Relaxed structures from a DFT study of the aqueous equilibrium [Co(H2O)6]²⁺ + CH3S⁻ ⇌ [Co(CH3S)(H2O)5]⁺ + H2O; ligand, in any protonation state: methanethiolate

They can include metastable forms and fragments. Learned potentials proposed many of the starting structures.

A dissolved species (1 C, 1 Co, 13 H, 5 O and 1 S atoms, charge +1, quartet), relaxed in B3LYP-D4 in a continuum of water:
21
pbc="F F F"
Co 0.219 0.235 0.303
C -0.542 -0.371 -2.848
S 0.654 0.661 -1.916
H -1.578 -0.083 -2.618
H -0.375 -0.234 -3.927
H -0.416 -1.438 -2.613
O -1.964 0.179 0.236
O 0.273 2.341 0.931
O 0.069 -1.956 0.171
O -0.136 -0.104 2.445
O 2.317 0.195 0.955
H -2.281 -0.723 0.069
H -2.339 0.711 -0.484
H -0.052 2.939 0.239
H -0.283 2.525 1.706
H 0.477 -2.407 0.928
H 0.517 -2.321 -0.609
H -0.765 -0.81 2.663
H 0.665 -0.307 2.954
H 2.641 1.083 1.176
H 2.899 -0.112 0.241

A dissolved species (1 C, 1 Co, 11 H, 4 O and 1 S atoms, charge +1, quartet), relaxed in B3LYP-D4 in a continuum of water:
18
pbc="F F F"
Co -0.08 -0.033 -0.568
C -1.015 -1.088 2.442
S -1.271 -1.487 0.673
H 0.055 -1.07 2.695
H -1.503 -1.86 3.055
H -1.457 -0.113 2.692
O 0.345 1.449 1.043
O -0.353 -1.059 -2.445
O 1.99 -0.14 -0.729
O -0.777 1.671 -1.537
H -1.37 1.544 -2.296
H -0.018 -0.586 -3.224
H 0.636 1.066 1.885
H 2.522 0.17 0.023
H 0.04 -1.945 -2.497
H -1.17 2.379 -1.001
H 1.042 2.082 0.804
H 2.385 -0.98 -1.014

A dissolved species (1 C, 1 Co, 9 H, 3 O and 1 S atoms, charge +1, quartet), relaxed in B3LYP-D4 in a continuum of water:
15
pbc="F F F"
Co -0.411 -0.178 -0.357
C 1.287 2.158 1.053
S -0.308 1.995 0.158
H 1.36 3.182 1.449
H 1.342 1.452 1.893
H 2.136 1.982 0.378
O 0.258 -1.314 1.219
O 0.483 -1.234 -1.862
O -2.362 -0.538 -0.929
H -3.053 -0.418 -0.256
H 0.254 -0.993 -2.776
H -0.106 -1.115 2.098
H -2.548 -1.394 -1.351
H 1.453 -1.304 -1.84
H 0.214 -2.28 1.124

A dissolved species with 12 outer waters (1 C, 1 Co, 37 H, 17 O and 1 S atoms, charge +1, quartet), relaxed in B3LYP-D4 in a continuum of water:
57
pbc="F F F"
Co -0.239 0.528 -0.291
C -1.073 -0.27 -3.43
S 0.19 0.78 -2.627
H -2.075 -0.02 -3.055
H -1.05 -0.11 -4.517
H -0.875 -1.332 -3.225
O -2.362 0.85 -0.345
O 0.124 2.679 0.141
O -0.564 -1.641 -0.378
O -0.68 0.375 1.859
O 1.818 0.094 0.231
H -2.874 0.03 -0.509
H -2.717 1.546 -0.952
H -0.131 3.237 -0.628
H -0.456 2.955 0.895
H -0.342 -2.025 0.511
H 0.017 -2.138 -1.003
H -1.398 -0.287 2.02
H 0.069 0.07 2.43
H 2.303 0.91 0.485
H 2.309 -0.286 -0.529
O 1.303 -0.651 3.419
H 2.108 -0.072 3.359
H 1.074 -0.681 4.36
O 3.403 1.061 3.235
H 4.241 0.635 2.998
H 3.189 1.644 2.471
O 2.685 2.604 1.038
H 1.78 2.814 0.698
H 3.307 3.102 0.486
O -3.249 -1.753 -0.393
H -2.285 -1.9 -0.558
H -3.729 -2.324 -1.011
O -0.707 3.753 -2.269
H -0.399 2.887 -2.647
H -0.326 4.447 -2.829
O -3.287 2.861 -1.946
H -3.843 3.474 -1.442
H -2.444 3.344 -2.104
O -2.472 -1.68 2.334
H -2.916 -1.793 1.468
H -1.709 -2.289 2.293
O -1.353 2.957 2.408
H -1.23 1.977 2.361
H -2.303 3.099 2.276
O 1.226 -3.145 -1.808
H 1.889 -2.457 -2.061
H 1.002 -3.62 -2.622
O 0.136 -2.793 1.999
H 0.767 -3.435 1.591
H 0.681 -2.135 2.481
O 2.747 -0.947 -2.188
H 2.037 -0.365 -2.569
H 3.553 -0.77 -2.697
O 1.847 -4.403 0.577
H 1.63 -5.346 0.529
H 1.653 -4.046 -0.322
